Relaxed structures: SnS2 on PtTe2

In the stack, the two sheets are strained by up to about 3% to share a cell.

The stack (Pt13S32Sn16Te26), relaxed in r2SCAN+rVV10:
87
Lattice="14.4533 0 0 -7.2266 12.5169 0 0 0 23.3387" pbc="T T F"
Te 8.338 0.32 7.022
Te 4.449 1.282 7.023
Te 0.557 2.247 7.024
Te 11.118 3.211 7.024
Te 7.227 4.172 7.024
Te 3.336 5.136 7.023
Te -0.555 6.1 7.022
Te 10.007 7.062 7.023
Te 6.114 8.024 7.024
Te 2.222 8.987 7.021
Te -1.666 9.949 7.021
Te -5.558 10.912 7.023
Te 5.002 11.875 7.023
Pt 0 -0.001 8.404
Pt 10.56 0.965 8.404
Pt 6.671 1.926 8.406
Pt 2.782 2.889 8.404
Pt -1.111 3.854 8.404
Pt 9.45 4.815 8.406
Pt 5.56 5.778 8.407
Pt 1.669 6.742 8.404
Pt -2.223 7.703 8.405
Pt 8.338 8.663 8.406
Pt 4.446 9.629 8.405
Pt 0.556 10.592 8.404
Pt -3.334 11.552 8.404
Te 2.226 0.637 9.779
Te 12.784 1.609 9.777
Te 8.894 2.571 9.788
Te 5.008 3.527 9.788
Te 1.118 4.496 9.782
Te -2.776 5.463 9.787
Te 7.782 6.419 9.791
Te 3.89 7.382 9.79
Te 0.002 8.347 9.791
Te -3.891 9.305 9.789
Te 6.664 10.268 9.783
Te 2.774 11.235 9.788
Te -1.11 12.192 9.79
S 2.115 1.22 13.394
S 5.73 1.218 13.384
S 9.346 1.208 13.386
S 12.959 1.208 13.396
S 0.301 4.34 13.392
S 3.918 4.346 13.386
S 7.536 4.341 13.383
S 11.146 4.336 13.387
S -1.501 7.47 13.383
S 2.113 7.469 13.383
S 5.732 7.471 13.383
S 9.344 7.472 13.383
S -3.302 10.608 13.385
S 0.311 10.6 13.381
S 3.93 10.596 13.386
S 7.543 10.603 13.391
Sn 0.31 0.17 14.88
Sn 3.924 0.169 14.875
Sn 7.537 0.169 14.872
Sn 11.15 0.169 14.876
Sn -1.497 3.299 14.878
Sn 2.116 3.299 14.878
Sn 5.73 3.298 14.872
Sn 9.344 3.299 14.872
Sn -3.303 6.429 14.872
Sn 0.309 6.429 14.874
Sn 3.922 6.428 14.872
Sn 7.536 6.428 14.87
Sn -5.11 9.558 14.874
Sn -1.497 9.558 14.872
Sn 2.116 9.557 14.872
Sn 5.729 9.558 14.874
S 0.31 2.256 16.36
S 3.925 2.255 16.357
S 7.538 2.255 16.354
S 11.15 2.256 16.357
S -1.498 5.387 16.356
S 2.115 5.385 16.356
S 5.73 5.384 16.353
S 9.343 5.386 16.354
S -3.303 8.516 16.354
S 0.309 8.515 16.355
S 3.921 8.513 16.354
S 7.536 8.514 16.354
S -5.109 11.644 16.358
S -1.495 11.643 16.355
S 2.116 11.642 16.355
S 5.729 11.642 16.358
